Relaxed surfaces of PrScS3 (Pnma)

Miller indices refer to the conventional cell with roughly a = 7.1 Å, b = 9.5 Å, c = 6.5 Å. A slab's termination, or an adsorbate's site, needn't be the most stable one. Unless it was free, the lattice is the bulk crystal's, which may come from another functional.

A (101) slab (8 Pr, 24 S and 8 Sc atoms), relaxed in r2SCAN+rVV10:
40
Lattice="9.5696 0 0 0 9.6761 0 0 0 25.2806" pbc="T T F"
S 0.633 1.41 7.818
S 4.152 1.41 7.818
Pr 2.392 3.54 8.484
Pr 2.392 9.257 8.82
S 2.392 6.406 8.974
S 5.202 4.153 9.555
S 9.152 4.153 9.555
S 7.177 1.054 9.839
Sc 4.872 1.713 10.155
Sc 9.482 1.713 10.155
Sc 0.116 6.412 10.338
Sc 4.669 6.412 10.338
S 7.177 6.861 10.663
S 2.392 2.18 10.869
S 0.47 8.87 10.904
S 4.314 8.87 10.904
Pr 7.177 4.22 11.82
Pr 7.177 9.269 12.201
S 0.61 5.649 12.58
S 4.174 5.649 12.58
S 5.395 2.104 12.7
S 8.959 2.104 12.7
Pr 2.392 8.159 13.079
Pr 2.392 3.533 13.46
S 7.177 5.573 14.412
S 5.255 8.559 14.377
S 9.099 8.559 14.377
S 2.392 0.892 14.617
Sc 4.9 1.341 14.943
Sc 9.454 1.341 14.943
Sc 0.088 6.04 15.125
Sc 4.697 6.04 15.125
S 2.392 6.699 15.442
S 0.417 3.6 15.726
S 4.367 3.6 15.726
S 7.177 1.347 16.307
Pr 7.177 8.172 16.461
Pr 7.177 4.213 16.797
S 5.417 6.343 17.462
S 8.937 6.343 17.462

A (101) slab with CO added as an adsorbate (1 C, 1 O, 8 Pr, 24 S and 8 Sc atoms), relaxed in r2SCAN+rVV10 with the first 24 atoms held:
42
Lattice="9.5696 0 0 0 9.6761 0 0 0 25.2806" pbc="T T F"
S 0.633 1.41 6.568
S 4.152 1.41 6.568
Pr 2.392 3.54 7.234
Pr 2.392 9.257 7.57
S 2.392 6.406 7.724
S 5.202 4.153 8.305
S 9.152 4.153 8.305
S 7.177 1.054 8.589
Sc 4.872 1.713 8.905
Sc 9.482 1.713 8.905
Sc 0.116 6.412 9.088
Sc 4.669 6.412 9.088
S 7.177 6.861 9.413
S 2.392 2.18 9.619
S 0.47 8.87 9.654
S 4.314 8.87 9.654
Pr 7.177 4.22 10.57
Pr 7.177 9.269 10.951
S 0.61 5.649 11.33
S 4.174 5.649 11.33
S 5.395 2.104 11.45
S 8.959 2.104 11.45
Pr 2.392 8.159 11.829
Pr 2.392 3.533 12.21
S 5.252 8.564 13.126
S 9.094 8.555 13.113
S 7.175 5.581 13.167
S 2.414 0.901 13.323
Sc 4.909 1.352 13.689
Sc 9.455 1.327 13.751
Sc 0.091 6.048 13.878
Sc 4.688 6.048 13.877
S 2.389 6.739 14.214
S 0.418 3.61 14.493
S 4.355 3.608 14.479
S 7.145 1.36 15.072
Pr 7.171 8.183 15.201
Pr 7.172 4.228 15.549
C 0.851 0.52 15.85
S 5.414 6.355 16.214
S 8.937 6.366 16.215
O 1.421 0.216 16.772

A (101) slab with CO added as an adsorbate (1 C, 1 O, 8 Pr, 24 S and 8 Sc atoms), relaxed in r2SCAN+rVV10 with the first 24 atoms held:
42
Lattice="9.5696 0 0 0 9.6761 0 0 0 25.2806" pbc="T T F"
S 0.633 1.41 6.568
S 4.152 1.41 6.568
Pr 2.392 3.54 7.234
Pr 2.392 9.257 7.57
S 2.392 6.406 7.724
S 5.202 4.153 8.305
S 9.152 4.153 8.305
S 7.177 1.054 8.589
Sc 4.872 1.713 8.905
Sc 9.482 1.713 8.905
Sc 0.116 6.412 9.088
Sc 4.669 6.412 9.088
S 7.177 6.861 9.413
S 2.392 2.18 9.619
S 0.47 8.87 9.654
S 4.314 8.87 9.654
Pr 7.177 4.22 10.57
Pr 7.177 9.269 10.951
S 0.61 5.649 11.33
S 4.174 5.649 11.33
S 5.395 2.104 11.45
S 8.959 2.104 11.45
Pr 2.392 8.159 11.829
Pr 2.392 3.533 12.21
S 5.246 8.557 13.12
S 9.102 8.556 13.119
S 7.18 5.57 13.173
S 2.39 0.891 13.367
Sc 4.898 1.34 13.691
Sc 9.451 1.333 13.687
Sc 0.084 6.025 13.879
Sc 4.697 6.033 13.877
S 2.391 6.692 14.19
S 0.425 3.593 14.48
S 4.356 3.595 14.482
S 7.174 1.338 15.047
Pr 7.172 8.166 15.19
Pr 7.161 4.201 15.591
S 5.41 6.349 16.218
S 8.953 6.373 16.217
C 9.082 3.607 17.526
O 0.395 3.477 18.213
